Relaxed structures: R-3 ZnSnF6(01-12) on P42/mnm SnO2(101)

1 cell of ZnSnF6(01-12) on 1 of SnO2(101), with [2-1-10] along [010]; the film is strained by +4.5% and −5.0% in the plane and −0.1% along its normal. The learned potential PET-MAD placed the film on the substrate, for up to three pairs of terminations. DFT then relaxed up to 6 Å on each side of the interface, with the rest of the substrate held and the rest of the film rigid, and the same atoms of each slab alone.

The interface (30 F, 28 O, 19 Sn and 5 Zn atoms), relaxed in r2SCAN+rVV10:
82
Lattice="4.7519 0 0 0 5.7317 0 0 0 50.4" pbc="T T F"
O 0.876 0.989 7.149
O 1.494 3.851 7.148
Sn 2.195 2.227 8.021
Sn 0.182 5.092 8.022
O 3.286 0.513 8.72
O 3.84 3.379 8.722
O 1.455 2.027 9.903
O 0.92 4.892 9.904
Sn 2.407 0.357 10.629
Sn 4.72 3.222 10.629
O 3.825 1.568 11.45
O 3.3 4.433 11.448
O 1.452 0.232 12.477
O 0.923 3.098 12.477
Sn 0 1.436 13.289
Sn 2.376 4.302 13.289
O 3.3 2.64 14.101
O 3.828 5.506 14.101
O 0.923 1.306 15.134
O 1.452 4.172 15.134
Sn 2.376 2.51 15.946
Sn 0 5.376 15.946
O 3.3 0.848 16.758
O 3.828 3.714 16.758
O 1.452 2.38 17.791
O 0.923 5.246 17.791
Sn 2.376 0.718 18.603
Sn 0 3.584 18.603
O 3.828 1.922 19.415
O 3.3 4.788 19.415
O 1.451 0.579 20.438
O 0.935 3.453 20.436
Sn 0.023 1.803 21.248
Sn 2.359 4.652 21.265
O 3.831 0.126 22.001
O 3.341 3.025 22.08
O 0.939 1.655 23.071
O 1.481 4.501 23.155
Sn 4.673 5.726 23.839
Sn 2.468 2.814 23.929
O 3.257 1.162 24.701
O 3.879 4.109 24.855
F 0.877 0.175 25.56
F 1.246 2.637 25.607
Zn 2.601 0.76 26.625
Sn 0.112 3.941 26.737
F 2.029 4.507 26.945
F 3.61 2.454 27.04
F 4.152 5.588 27.51
F 1.708 0.898 28.457
F 0.583 3.442 28.587
F 3.042 4.565 29.817
F 3.849 1.595 29.881
Sn 2.244 0.567 30.354
Zn 4.596 3.422 30.398
F 1.427 2.276 30.914
F 0.692 5.211 30.913
F 2.995 0.327 32.178
F 3.89 3.175 32.21
F 0.701 1.222 33.479
F 1.434 4.028 33.48
Zn 2.254 0.076 34.033
Sn 4.629 2.941 34.034
F 3.068 1.861 34.589
F 3.803 4.658 34.591
F 0.619 2.709 35.855
F 1.514 5.556 35.886
F 3.81 0.678 37.157
F 3.077 3.604 37.156
Zn 4.63 2.458 37.71
Sn 2.253 5.322 37.711
F 1.424 1.302 38.272
F 0.706 4.232 38.27
F 3.06 5.106 39.493
F 3.941 2.221 39.642
F 0.71 0.287 40.913
F 1.356 3.221 40.881
Zn 2.291 4.914 41.307
Sn 4.624 2.029 41.505
F 3.058 0.878 41.964
F 3.672 3.729 42.025
F 0.631 1.875 43.237

The strained slab of R-3 ZnSnF6(01-12) alone (30 F, 5 Sn and 5 Zn atoms), relaxed in r2SCAN+rVV10:
40
Lattice="4.7519 0 0 0 5.7317 0 0 0 32" pbc="T T F"
F 3.877 4.005 6.805
F 0.846 2.16 8.018
F 1.454 5.003 8.084
Sn 4.641 3.853 8.529
Zn 2.213 0.968 8.76
F 3.802 5.586 9.126
F 3.166 2.661 9.153
F 0.579 3.659 10.388
F 1.449 0.767 10.564
F 3.792 1.636 11.778
F 3.074 4.576 11.771
Zn 4.636 3.421 12.286
Sn 2.25 0.551 12.35
F 1.425 2.268 12.885
F 0.69 5.202 12.883
F 2.993 0.319 14.149
F 3.887 3.167 14.18
F 0.699 1.214 15.45
F 1.432 4.019 15.45
Zn 2.251 0.068 16.004
Sn 4.627 2.932 16.004
F 3.065 1.852 16.56
F 3.8 4.65 16.561
F 0.616 2.7 17.826
F 1.511 5.548 17.857
F 3.808 0.669 19.127
F 3.075 3.596 19.126
Zn 4.627 2.45 19.681
Sn 2.251 5.314 19.681
F 1.422 1.294 20.242
F 0.703 4.224 20.24
F 3.058 5.098 21.464
F 3.939 2.212 21.612
F 0.708 0.279 22.884
F 1.354 3.213 22.852
Zn 2.289 4.906 23.277
Sn 4.621 2.021 23.476
F 3.055 0.87 23.935
F 3.67 3.721 23.996
F 0.629 1.867 25.208
